Relaxed point defects in GaAlSb2 (R3m)

Each is one defect in a periodic cell, named by the atoms that it adds and removes. Nearby atoms may have rearranged, and its site needn't be the most stable one. Unless it was free, the lattice is the bulk crystal's, which may come from another functional.

One Ga vacancy (Al16Ga15Sb32), relaxed in PBEsol:
63
Lattice="8.679 -5.0108 -7.0794 0 10.0216 -7.0794 8.679 5.0108 7.0794" pbc="T T T"
Sb 8.679 5.015 -11.87
Al 6.598 3.812 -10.684
Al 10.76 3.812 -10.684
Al 8.679 7.418 -10.682
Sb 8.679 -0.022 -7.953
Sb 6.517 3.765 -7.984
Sb 10.841 3.765 -7.984
Sb 4.318 7.531 -7.952
Sb 8.679 7.509 -7.984
Sb 13.04 7.531 -7.952
Ga 8.679 2.499 -7.093
Ga 6.501 6.27 -7.093
Ga 10.857 6.27 -7.093
Sb 6.523 -1.269 -4.449
Sb 10.835 -1.269 -4.449
Sb 4.321 2.497 -4.416
Sb 8.679 2.502 -4.437
Sb 13.037 2.497 -4.416
Sb 2.16 6.288 -4.45
Sb 6.505 6.268 -4.437
Sb 10.853 6.268 -4.437
Sb 15.198 6.288 -4.45
Sb 4.316 10.021 -4.45
Sb 8.679 10.043 -4.416
Sb 13.042 10.021 -4.45
Al 6.504 1.24 -3.548
Al 10.854 1.24 -3.548
Al 4.324 5.016 -3.549
Al 8.679 5.012 -3.544
Al 13.034 5.016 -3.549
Al 6.498 8.782 -3.549
Al 10.86 8.782 -3.549
Al 2.154 1.246 -3.438
Al 15.204 1.246 -3.438
Al 8.679 12.546 -3.44
Sb 6.484 1.251 -0.875
Sb 10.874 1.251 -0.875
Sb 4.324 4.992 -0.876
Sb 8.679 5.012 -0.87
Sb 13.034 4.992 -0.876
Sb 6.52 8.793 -0.876
Sb 10.838 8.793 -0.876
Sb 1.886 1.092 -0.76
Sb 15.472 1.092 -0.76
Sb 8.679 12.853 -0.762
Ga 4.235 0.043 -0.033
Ga 8.679 0.004 -0.001
Ga 13.123 0.043 -0.033
Ga 2.153 3.651 -0.032
Ga 15.205 3.651 -0.032
Ga 6.503 3.756 0.016
Ga 10.855 3.756 0.016
Ga 4.341 7.517 -0.001
Ga 8.679 7.524 0.016
Ga 13.017 7.517 -0.001
Ga 6.595 11.345 -0.033
Ga 10.763 11.345 -0.033
Sb 6.521 3.767 2.671
Sb 10.837 3.767 2.671
Sb 8.679 7.505 2.671
Al 4.337 2.505 3.533
Al 13.021 2.505 3.533
Al 8.679 10.027 3.533
